Relaxed structures from a DFT study of an ordered monolayer of the sulfonic acid C8H18O3S (R-SO3H → RSO3* + H*, R = octyl, H* on a surface anion) on bare Cu2O(111)

They can include metastable forms, forms that only their symmetry keeps from distorting, and reference structures, such as a clean host or a free molecule. Many lattices were held, and may come from another functional. Learned potentials proposed many of the starting structures, and made any amorphous part.

A slab (24 C, 32 Cu, 54 H, 25 O and 3 S atoms), relaxed in rev-vdW-DF2 with the first 24 atoms held:
138
Lattice="0 10.3618 0 -5.9824 0 0 0 0 42" pbc="T T F"
O -2.482 1.739 1
O -5.474 6.92 1
Cu -1.04 2.603 1.627
Cu -4.031 7.784 1.627
Cu -2.604 0.077 1.687
Cu -3.858 2.662 1.716
Cu -5.595 5.258 1.687
Cu -0.867 7.843 1.716
O -5.477 3.472 2.111
O -2.486 8.653 2.111
Cu -2.011 4.684 2.224
Cu -5.002 9.865 2.224
O -0.15 0.395 3.472
O -3.141 5.576 3.472
Cu -5.933 3.676 3.914
Cu -2.941 8.857 3.914
Cu -4.649 1.229 4.211
Cu -1.657 1.218 4.158
Cu -4.649 6.399 4.158
Cu -1.658 6.41 4.211
Cu -3.211 3.872 4.253
Cu -0.219 9.053 4.253
O -3.14 2.11 4.836
O -0.149 7.291 4.836
O -0.235 3.881 5.778
O -3.224 8.941 5.792
Cu -0.224 2.165 6.503
Cu -4.702 9.846 6.502
Cu -1.749 9.853 6.503
Cu -4.732 4.668 6.611
Cu -1.718 4.693 6.588
Cu -3.225 7.24 6.606
Cu -3.19 2.112 6.668
Cu -0.24 7.203 6.666
O -0.234 0.41 7.126
O -3.226 5.504 7.347
O -3.273 2.084 8.505
O -0.291 7.14 8.496
Cu -3.262 0.294 8.943
Cu -4.708 8.061 8.898
Cu -0.164 0.168 8.958
Cu -4.834 2.877 9.065
Cu -1.785 8.064 9.058
Cu -1.788 2.875 9.217
Cu -0.303 5.403 9.167
Cu -3.187 5.709 9.201
O -3.275 8.968 9.743
O -0.294 3.669 9.959
H -3.506 9.056 10.732
O -0.265 9.902 10.696
H -0.081 3.673 10.931
O -3.198 6.058 11.069
O -5.658 6.328 11.298
S -4.446 5.724 11.86
O -4.573 4.247 11.995
S -5.524 10.218 11.999
O -4.28 9.414 12.112
O -5.333 1.277 12.196
H -3.296 3.28 12.357
O -2.485 2.73 12.646
H -0.894 8.489 12.758
H -1.66 10.096 12.945
C -0.74 9.516 13.136
H -4.236 7.51 13.333
C -4.2 6.419 13.482
H -3.194 6.106 13.793
H -0.282 6.296 14.14
S -2.231 2.952 14.194
H -5.381 4.781 14.23
C -5.284 5.864 14.409
O -0.997 2.279 14.516
O -2.334 4.361 14.509
H -4.524 2.519 14.571
C -0.365 9.539 14.612
H -3.518 1.049 14.667
H -5.415 8.969 14.781
H -0.189 0.216 14.926
C -3.59 2.103 14.984
H -2.461 9.413 15.148
H -1.621 7.861 15.188
C -1.507 8.933 15.442
C -5.007 6.067 15.9
H -4.001 5.673 16.139
H -4.992 7.142 16.157
H -0.086 4.267 16.431
H -1.088 5.706 16.444
C -3.474 2.277 16.498
H -3.515 3.353 16.742
C -0.085 5.334 16.726
H -2.484 1.915 16.833
H -5.562 1.912 16.95
H -4.548 0.462 16.998
C -1.324 9.082 16.953
H -1.286 10.157 17.212
C -4.569 1.536 17.264
H -0.344 8.661 17.253
H -3.416 8.803 17.441
H -2.458 7.32 17.488
C -2.433 8.395 17.753
C -5.9 5.434 18.239
H -4.897 5.063 18.53
H -5.934 6.494 18.555
H -0.954 3.583 18.667
H -1.992 5.011 18.681
C -4.399 1.69 18.775
H -4.426 2.765 19.041
C -0.992 4.643 18.988
H -3.389 1.334 19.06
H -0.474 1.29 19.319
C -2.288 8.539 19.268
H -5.416 10.223 19.314
H -2.304 9.611 19.542
C -5.443 0.933 19.591
H -1.293 8.163 19.58
H -4.367 8.167 19.735
H -3.349 6.726 19.773
C -3.373 7.796 20.051
C -0.874 4.715 20.51
H -5.859 4.344 20.813
H -0.915 5.774 20.829
H -1.938 2.857 20.928
H -2.967 4.305 20.978
C -5.244 1.069 21.1
C -1.964 3.918 21.228
H -4.212 0.761 21.361
H -5.32 2.135 21.388
H -1.286 0.549 21.645
C -3.231 7.938 21.566
H -0.166 9.545 21.637
C -0.256 0.249 21.919
H -2.257 7.554 21.912
H -3.296 8.995 21.874
H -4.019 7.384 22.1
H -1.851 3.96 22.323
C -0.061 0.402 23.426
H -5.033 0.082 23.728
H -0.181 1.454 23.735
H -0.787 10.162 23.994

A slab (24 C, 32 Cu, 54 H, 25 O and 3 S atoms), relaxed in rev-vdW-DF2 with the first 24 atoms held:
138
Lattice="0 10.3618 0 -5.9824 0 0 0 0 42" pbc="T T F"
O -2.482 1.739 1
O -5.474 6.92 1
Cu -1.04 2.603 1.627
Cu -4.031 7.784 1.627
Cu -2.604 0.077 1.687
Cu -3.858 2.662 1.716
Cu -5.595 5.258 1.687
Cu -0.867 7.843 1.716
O -5.477 3.472 2.111
O -2.486 8.653 2.111
Cu -2.011 4.684 2.224
Cu -5.002 9.865 2.224
O -0.15 0.395 3.472
O -3.141 5.576 3.472
Cu -5.933 3.676 3.914
Cu -2.941 8.857 3.914
Cu -4.649 1.229 4.211
Cu -1.657 1.218 4.158
Cu -4.649 6.399 4.158
Cu -1.658 6.41 4.211
Cu -3.211 3.872 4.253
Cu -0.219 9.053 4.253
O -3.14 2.11 4.836
O -0.149 7.291 4.836
O -0.23 3.819 5.787
O -3.218 9.012 5.79
Cu -0.223 2.115 6.565
Cu -4.727 4.676 6.56
Cu -1.702 4.694 6.553
Cu -3.213 7.302 6.573
Cu -4.702 9.87 6.562
Cu -1.736 9.871 6.56
Cu -3.187 2.1 6.674
Cu -0.204 7.281 6.656
O -0.231 0.38 7.274
O -3.215 5.549 7.26
O -3.261 2.109 8.517
O -0.214 7.291 8.475
Cu -0.256 5.492 8.872
Cu -4.63 8.17 8.944
Cu -3.22 0.344 9.037
Cu -4.796 2.986 9.03
Cu -0.137 0.295 9.133
Cu -1.782 2.994 9.134
Cu -3.302 5.71 9.116
Cu -1.691 8.155 9.168
O -0.283 3.844 9.798
O -3.199 9.027 9.846
H -0.121 4.159 10.757
H -3.434 9.066 10.835
O -0.042 0.293 11.011
O -3.388 6.05 10.966
O -0.284 8.206 11.257
O -5.544 5.168 11.843
S -5.736 9.431 11.861
O -3.52 3.83 12.009
S -4.082 5.195 12
O -4.296 9.348 12.202
H -2.358 3.08 12.677
O -1.641 2.483 13.107
H -1.688 9.881 13.05
H -3.962 7.087 13.367
C -0.636 9.757 13.364
C -3.746 6.021 13.552
H -0.258 0.362 13.728
H -2.67 5.88 13.735
H -0.761 7.68 13.985
H -5.678 5.643 14.426
C -0.478 8.658 14.413
H -4.578 4.285 14.511
C -4.627 5.382 14.625
S -1.529 2.765 14.65
H -5.4 8.59 14.718
H -3.833 2.355 14.948
O -1.699 4.177 14.911
H -2.864 0.859 14.975
O -0.305 2.125 15.084
H -2.41 9.013 15.309
C -2.921 1.891 15.356
C -1.348 8.983 15.631
H -1.096 9.999 15.986
C -4.284 5.715 16.081
H -3.232 5.456 16.289
H -4.395 6.801 16.268
H -1.446 6.979 16.45
H -5.135 3.847 16.721
H -0.285 5.175 16.731
C -1.216 8.004 16.795
C -2.878 1.945 16.883
C -5.226 4.916 16.987
H -4.07 0.154 17.138
H -0.167 7.988 17.15
H -1.927 1.508 17.239
H -5.005 1.65 17.166
H -2.885 2.999 17.214
C -4.058 1.197 17.508
H -3.183 8.413 17.584
C -2.139 8.38 17.954
H -1.899 9.409 18.284
C -5.048 5.059 18.496
H -4.038 4.718 18.802
H -5.119 6.123 18.793
H -2.311 6.411 18.835
H -0.069 3.19 18.912
H -1.133 4.592 18.895
C -4.002 1.193 19.035
C -0.136 4.247 19.232
C -2.077 7.443 19.158
H -0.145 0.933 19.35
H -5.217 9.783 19.267
H -3.055 0.728 19.37
H -3.973 2.236 19.407
H -1.043 7.415 19.557
C -5.18 0.454 19.668
H -4.07 7.878 19.861
C -3.041 7.863 20.268
H -2.814 8.904 20.556
C -0.079 4.316 20.757
H -1.193 2.472 21.117
H -5.089 3.925 21.111
H -2.2 3.933 21.087
H -0.118 5.373 21.079
C -5.128 0.402 21.194
H -3.279 5.934 21.257
C -1.222 3.535 21.407
H -0.28 8.94 21.383
H -1.257 0.048 21.477
C -2.998 6.97 21.505
H -4.167 10.319 21.517
H -5.135 1.431 21.6
C -0.297 9.964 21.801
H -1.988 6.946 21.947
H -3.695 7.325 22.282
H -1.184 3.585 22.507
C -0.253 9.898 23.326
H -1.094 9.314 23.731
H -5.301 9.428 23.675
H -0.301 0.545 23.767

A slab (24 C, 32 Cu, 54 H, 25 O and 3 S atoms), relaxed in rev-vdW-DF2 with the first 24 atoms held:
138
Lattice="0 10.3618 0 -5.9824 0 0 0 0 42" pbc="T T F"
O -2.482 1.739 1
O -5.474 6.92 1
Cu -1.04 2.603 1.627
Cu -4.031 7.784 1.627
Cu -2.604 0.077 1.687
Cu -3.858 2.662 1.716
Cu -5.595 5.258 1.687
Cu -0.867 7.843 1.716
O -5.477 3.472 2.111
O -2.486 8.653 2.111
Cu -2.011 4.684 2.224
Cu -5.002 9.865 2.224
O -0.15 0.395 3.472
O -3.141 5.576 3.472
Cu -5.933 3.676 3.914
Cu -2.941 8.857 3.914
Cu -4.649 1.229 4.211
Cu -1.657 1.218 4.158
Cu -4.649 6.399 4.158
Cu -1.658 6.41 4.211
Cu -3.211 3.872 4.253
Cu -0.219 9.053 4.253
O -3.14 2.11 4.836
O -0.149 7.291 4.836
O -0.211 3.914 5.789
O -3.205 8.932 5.795
Cu -0.196 2.178 6.483
Cu -4.684 9.862 6.474
Cu -1.731 9.86 6.518
Cu -4.697 4.692 6.635
Cu -1.712 4.705 6.623
Cu -3.205 7.227 6.629
Cu -3.117 2.206 6.663
Cu -0.281 7.141 6.659
O -0.206 0.422 7.127
O -3.21 5.51 7.452
O -3.059 2.264 8.497
O -0.364 7.084 8.494
Cu -4.826 8.097 8.726
Cu -3.183 0.468 8.889
Cu -1.834 8.119 8.935
Cu -0.038 0.481 8.977
Cu -1.522 3.009 9.145
Cu -4.557 3.026 9.209
Cu -0.221 5.426 9.291
Cu -3.179 5.718 9.337
O -3.393 9.062 9.435
O -0.065 3.709 10.075
H -3.516 8.985 10.43
O -5.865 0.449 10.858
H -0.143 3.543 11.059
O -1.145 8.715 11.186
O -3.159 6.029 11.283
O -2.29 0.525 11.4
O -5.597 6.188 11.512
S -1.047 10.13 11.56
O -4.202 8.228 11.759
S -4.344 6.787 11.93
H -2.124 5.476 12.347
O -0.641 2.954 12.569
O -3.095 3.134 13.014
O -1.622 5.118 13.179
H -4.447 10.154 13.209
S -1.745 3.558 13.297
C -0.631 10.152 13.326
H -5.148 1.378 13.521
H -0.762 9.1 13.627
C -4.187 6.535 13.699
C -5.247 0.309 13.764
H -1.447 0.378 13.778
H -2.154 7.285 13.775
H -4.046 5.455 13.857
H -5.192 6.805 14.069
C -3.096 7.396 14.335
H -3.38 8.458 14.25
C -1.433 3.34 15.041
H -5.268 3.606 15.006
H -1.427 2.244 15.166
C -5.113 0.072 15.274
H -2.966 0.307 15.391
H -0.201 5.067 15.442
H -2.329 3.732 15.549
H -5.132 9.344 15.48
C -0.156 3.973 15.581
H -0.025 0.476 15.794
H -3.879 1.774 15.763
C -2.875 7.017 15.799
C -3.868 0.679 15.916
H -2.73 5.922 15.876
H -0.757 7.447 15.884
H -1.781 8.813 16.338
H -3.789 7.243 16.383
C -1.677 7.716 16.442
C -0.005 3.642 17.068
H -5.912 2.546 17.195
H -3.858 4.008 17.23
C -3.761 0.36 17.409
H -3.728 9.623 17.546
H -1.625 0.667 17.585
H -0.929 3.943 17.601
H -4.865 5.411 17.611
C -4.793 4.314 17.74
H -4.685 0.694 17.92
C -1.508 7.351 17.916
H -2.594 2.092 17.98
H -1.426 6.25 18.012
C -2.553 0.992 18.098
H -5.36 7.71 18.068
H -2.431 7.629 18.463
H -0.373 9.105 18.489
C -0.306 8.006 18.595
C -4.697 3.979 19.228
H -4.633 2.882 19.353
H -2.571 4.309 19.465
C -2.45 0.646 19.585
H -5.638 4.284 19.726
H -2.403 9.91 19.699
H -0.304 0.973 19.79
H -3.562 5.735 19.788
C -3.518 4.64 19.938
H -3.38 0.962 20.096
C -0.186 7.639 20.075
H -1.292 2.39 20.202
H -0.13 6.539 20.171
C -1.246 1.291 20.268
H -4.023 7.983 20.269
H -1.113 7.939 20.599
H -5.023 9.378 20.726
C -4.964 8.279 20.763
H -1.186 1.021 21.335
C -3.472 4.336 21.436
H -3.445 3.24 21.584
H -1.327 4.627 21.717
H -4.893 7.98 21.821
H -4.413 4.682 21.902
H -2.304 6.079 22.031
C -2.281 4.983 22.142
H -2.273 4.753 23.218

A slab (32 Cu and 16 O atoms), relaxed in rev-vdW-DF2 with the first 24 atoms held:
48
Lattice="0 10.3618 0 -5.9824 0 0 0 0 42" pbc="T T F"
O -2.482 1.739 1
O -5.474 6.92 1
Cu -1.04 2.603 1.627
Cu -4.031 7.784 1.627
Cu -2.604 0.077 1.687
Cu -3.858 2.662 1.716
Cu -5.595 5.258 1.687
Cu -0.867 7.843 1.716
O -5.477 3.472 2.111
O -2.486 8.653 2.111
Cu -2.011 4.684 2.224
Cu -5.002 9.865 2.224
O -0.15 0.395 3.472
O -3.141 5.576 3.472
Cu -5.933 3.676 3.914
Cu -2.941 8.857 3.914
Cu -4.649 1.229 4.211
Cu -1.657 1.218 4.158
Cu -4.649 6.399 4.158
Cu -1.658 6.41 4.211
Cu -3.211 3.872 4.253
Cu -0.219 9.053 4.253
O -3.14 2.11 4.836
O -0.149 7.291 4.836
O -0.18 3.859 5.769
O -3.198 9.063 5.76
Cu -1.689 4.718 6.448
Cu -3.19 7.293 6.367
Cu -4.731 9.933 6.383
Cu -0.17 2.143 6.511
Cu -4.671 4.721 6.502
Cu -1.69 9.897 6.491
Cu -3.042 2.169 6.692
Cu -5.925 7.391 6.707
O -0.217 0.415 7.217
O -3.171 5.594 7.172
Cu -2.108 6.431 8.517
O -5.458 7.597 8.539
O -2.871 2.292 8.551
Cu -5.063 0.472 8.757
Cu -4.489 3.108 8.971
Cu -1.345 3.274 8.96
Cu -5.732 5.809 8.999
Cu -3.895 8.468 9.098
Cu -2.685 0.559 9.168
Cu -0.993 8.475 9.161
O -5.864 4.111 9.626
O -2.45 9.273 9.894

A slab (8 C, 16 Cu, 18 H, 11 O and 1 S atoms), relaxed in rev-vdW-DF2 with the first 12 atoms held:
54
Lattice="2.9912 -5.1809 0 2.9912 5.1809 0 0 0 42" pbc="T T F"
O 3.5 1.739 1
Cu 1.951 -2.578 1.627
Cu 3.378 0.077 1.687
Cu 2.124 2.662 1.716
O 3.496 -1.709 2.111
Cu 0.98 -0.497 2.224
O 2.842 -4.786 3.472
Cu 3.041 -1.505 3.914
Cu 1.334 1.229 4.211
Cu 4.325 1.218 4.158
Cu 2.772 3.872 4.253
O 2.842 2.11 4.836
O 2.763 -1.36 5.784
Cu 1.291 -0.493 6.542
Cu 4.249 -0.507 6.548
Cu 2.777 -3.064 6.556
Cu 2.807 2.093 6.673
O 5.76 0.37 7.229
O 2.762 2.073 8.511
Cu 4.214 -2.23 9.011
Cu 2.735 0.288 8.981
Cu 5.718 0.306 9.08
Cu 4.252 2.909 9.229
O 2.778 -1.373 9.867
H 2.999 -1.209 10.841
O 5.792 0.229 10.94
O 3.947 1.763 11.558
S 4.683 0.554 11.924
O 3.828 -0.625 12.172
H 1.222 -0.501 12.946
H 3.174 -3.367 13.186
C 2.624 -4.297 13.411
C 0.578 -0.25 13.804
H 2.985 4.024 14.044
H 4.863 1.103 14.189
H 3.084 -1.175 14.543
H 2.006 1.079 14.727
C 1.45 0.159 14.994
C 2.446 -0.924 15.41
H 1.895 -1.849 15.671
H 0.81 0.427 15.857
H 1.994 3.372 16.137
H 3.851 0.436 16.334
C 3.32 -0.503 16.591
C 4.344 -1.559 17.005
H 3.817 -2.497 17.272
H 2.677 -0.254 17.458
H 3.939 2.773 17.722
H 5.733 -0.177 17.918
C 5.224 -1.125 18.179
C 3.271 3.004 18.568
H 2.786 2.061 18.87
H 4.581 -0.895 19.048
H 3.899 3.342 19.408

A slab (8 C, 16 Cu, 18 H, 11 O and 1 S atoms), relaxed in rev-vdW-DF2 with the first 12 atoms held:
54
Lattice="2.9912 -5.1809 0 2.9912 5.1809 0 0 0 42" pbc="T T F"
O 3.5 1.739 1
Cu 1.951 -2.578 1.627
Cu 3.378 0.077 1.687
Cu 2.124 2.662 1.716
O 3.496 -1.709 2.111
Cu 0.98 -0.497 2.224
O 2.842 -4.786 3.472
Cu 3.041 -1.505 3.914
Cu 1.334 1.229 4.211
Cu 4.325 1.218 4.158
Cu 2.772 3.872 4.253
O 2.842 2.11 4.836
O 2.763 -1.356 5.786
Cu 2.772 -3.058 6.57
Cu 1.289 -0.495 6.553
Cu 4.248 -0.504 6.553
Cu 2.803 2.082 6.668
O 5.76 0.371 7.239
O 2.742 2.087 8.499
Cu 4.165 -2.233 8.977
Cu 2.729 0.328 9.039
Cu 5.64 0.433 9.088
Cu 4.232 2.963 9.19
O 2.764 -1.347 9.885
H 2.979 -1.286 10.864
O 5.48 0.511 10.956
O 2.976 3.282 11.261
S 5.366 -0.704 11.86
O 3.973 -0.9 12.299
H 1.165 0.443 12.839
H 1.572 -2.02 13.212
C 0.396 -0.222 13.268
H 5.728 0.373 13.929
C 1.048 -1.411 13.968
H 3.272 3.122 14.429
H 2.706 -0.166 14.559
H 3.484 -2.51 14.697
C 2.055 -0.934 15.018
C 2.936 -2.064 15.549
H 1.526 -0.441 15.855
H 2.301 -2.867 15.972
H 4.562 -0.788 16.173
H 2.374 1.992 16.289
C 3.935 -1.594 16.606
C 1.85 2.475 17.136
H 3.389 -1.132 17.451
H 1.226 1.684 17.597
H 3.505 3.749 17.686
H 4.325 1.353 17.855
C 2.882 2.964 18.154
C 3.781 1.844 18.679
H 2.361 3.451 18.998
H 3.187 1.067 19.188
H 4.526 2.221 19.396

A slab (8 C, 16 Cu, 18 H, 11 O and 1 S atoms), relaxed in rev-vdW-DF2 with the first 12 atoms held:
54
Lattice="2.9912 -5.1809 0 2.9912 5.1809 0 0 0 42" pbc="T T F"
O 3.5 1.739 1
Cu 1.951 -2.578 1.627
Cu 3.378 0.077 1.687
Cu 2.124 2.662 1.716
O 3.496 -1.709 2.111
Cu 0.98 -0.497 2.224
O 2.842 -4.786 3.472
Cu 3.041 -1.505 3.914
Cu 1.334 1.229 4.211
Cu 4.325 1.218 4.158
Cu 2.772 3.872 4.253
O 2.842 2.11 4.836
O 2.779 -1.347 5.783
Cu 2.786 -3.055 6.545
Cu 1.304 -0.482 6.538
Cu 4.263 -0.49 6.538
Cu 2.81 2.118 6.675
O 2.78 -4.799 7.222
O 2.828 2.148 8.517
Cu 1.396 -2.155 8.967
Cu 2.856 0.376 9.018
Cu 2.895 -4.785 9.073
Cu 4.356 -2.141 9.205
O 2.819 -1.302 9.848
H 2.564 -1.207 10.83
O 3.084 -4.555 10.91
O 2.289 3.656 11.842
S 0.253 -0.432 11.991
O 1.663 -0.858 12.124
H 4.129 1.532 12.698
H 3.588 -3.809 13.405
C 2.895 -4.664 13.462
C 4.436 0.969 13.596
H 3.772 0.089 13.666
H 0.213 -0.129 14.301
H 2.391 2.738 14.306
H 1.901 -2.402 14.68
C 4.297 1.858 14.836
C 2.857 2.238 15.177
H 2.267 1.317 15.352
H 4.748 1.345 15.709
H 3.876 -1.096 15.905
H 3.39 4.041 16.254
C 2.766 3.138 16.411
C 4.334 -1.617 16.769
H 3.712 -2.517 16.942
H 3.219 2.616 17.276
H 2.361 0.243 17.521
H 4.886 0.186 17.829
C 4.264 -0.713 18.001
C 2.837 -0.294 18.358
H 2.211 -1.173 18.583
H 4.723 -1.237 18.86
H 2.814 0.368 19.238
